Relaxed structures from a DFT study of NH adsorbed on amorphous HfO2 with 6.7 OH per nm²

They can include metastable forms and reference structures, such as a clean host or a free molecule. Learned potentials proposed many of the starting structures, and made any amorphous part.

A slab (H15Hf28NO63), relaxed in r2SCAN+rVV10 with the first 49 atoms held:
107
Lattice="11.0452 0 0 -0.3012 10.8186 0 0 0 30" pbc="T T F"
H 3.936 6.808 5
O 4.146 7.473 5.655
H 0.503 1.544 6.021
H 2.618 3.776 6.006
O 1.034 0.885 6.479
O 1.971 3.436 6.627
H 6.892 8.544 6.691
O 1.544 9.102 6.869
O 9.528 8.735 7.066
Hf 3.057 7.979 7.209
H 4.377 10.627 7.22
O 2.018 6.307 7.3
O 4.565 9.685 7.311
O 6.901 8.257 7.61
Hf -0.088 9.996 7.559
O 10.165 4.413 7.75
Hf 2.333 1.742 7.914
O 4.261 1.958 7.916
Hf 1.026 4.792 7.981
H 6.879 6.044 7.958
O 9.872 0.572 8.287
O 6.962 5.309 8.578
O 7.571 2.533 8.751
Hf 8.725 8.243 8.782
O 1.72 0.124 8.932
Hf 5.617 9.168 9.042
O 1.548 3.061 9.13
Hf 8.717 4.309 9.109
O 3.958 7.954 9.117
Hf 5.618 2.347 9.356
O 9.403 6.454 9.389
O 10.53 9.066 9.431
O 5.564 0.263 9.567
Hf 8.797 1.012 9.78
O 7.66 9.826 9.836
O 0.983 5.385 9.872
O 5.046 4.194 9.951
O 6.887 7.56 9.973
O 9.74 2.813 10.215
Hf 6.206 5.764 10.69
O 1.466 8.172 10.661
Hf 0.733 10.249 10.7
Hf -0.152 6.857 10.828
Hf 0.517 3.438 10.92
O 7.726 4.499 10.956
O 4.279 2.079 11.061
O 6.846 1.814 11.203
Hf 3.387 7.977 11.179
O 5.192 9.052 11.168
O 10.006 0.138 11.254
O 1 1.474 11.345
O 4.168 6.112 11.325
O 2.819 10.213 11.548
Hf 5.167 0.311 11.616
O 10.31 5.041 11.604
O 9.344 8.068 11.725
Hf 7.338 8.699 11.731
Hf 4.03 3.997 11.753
O 2.096 3.895 12.159
O 6.689 6.883 12.457
O 6.689 10.482 12.47
Hf 7.507 3.139 12.601
O 5.772 4.24 12.598
O 0.49 9.852 12.82
O 0.362 6.926 12.932
Hf 10.82 1.056 12.998
O 8.886 1.72 13.188
O -0.058 3.152 13.226
O 2.986 8.147 13.212
O 4.494 0.281 13.519
Hf 10.22 5.179 13.594
Hf 10.002 8.588 13.69
Hf 2.356 10.215 13.746
O 8.273 4.675 13.805
O 7.885 8.772 13.809
H 5.763 4.801 13.934
Hf 7.91 0.169 14.119
O 1.611 1.25 14.065
O 6.642 1.934 14.13
O 3.143 5.242 14.082
Hf 1.859 3.382 14.171
O 3.92 2.928 14.325
Hf 7.34 6.653 14.36
Hf 1.937 6.874 14.429
O 9.599 10.529 14.379
O 9.347 6.823 14.572
O 0.717 5.046 14.834
O 5.848 5.258 14.85
Hf 4.991 1.436 15.119
N 0.382 8.166 15.325
O 1.646 8.888 15.305
O 3.56 0.002 15.713
O 6.279 10.758 15.715
Hf 4.153 4.706 15.853
O 6.58 7.639 15.926
H 6.146 9.835 15.998
O 2.923 6.438 16.249
O 2.338 3.588 16.273
H 0.111 8.096 16.301
H 6.007 7.147 16.535
H 2.683 10.701 16.471
O 5.059 2.862 16.668
H 1.66 4.155 16.658
H 3.17 6.97 17.009
O 4.954 5.59 17.501
H 5.417 2.869 17.555
H 5.745 5.269 17.937
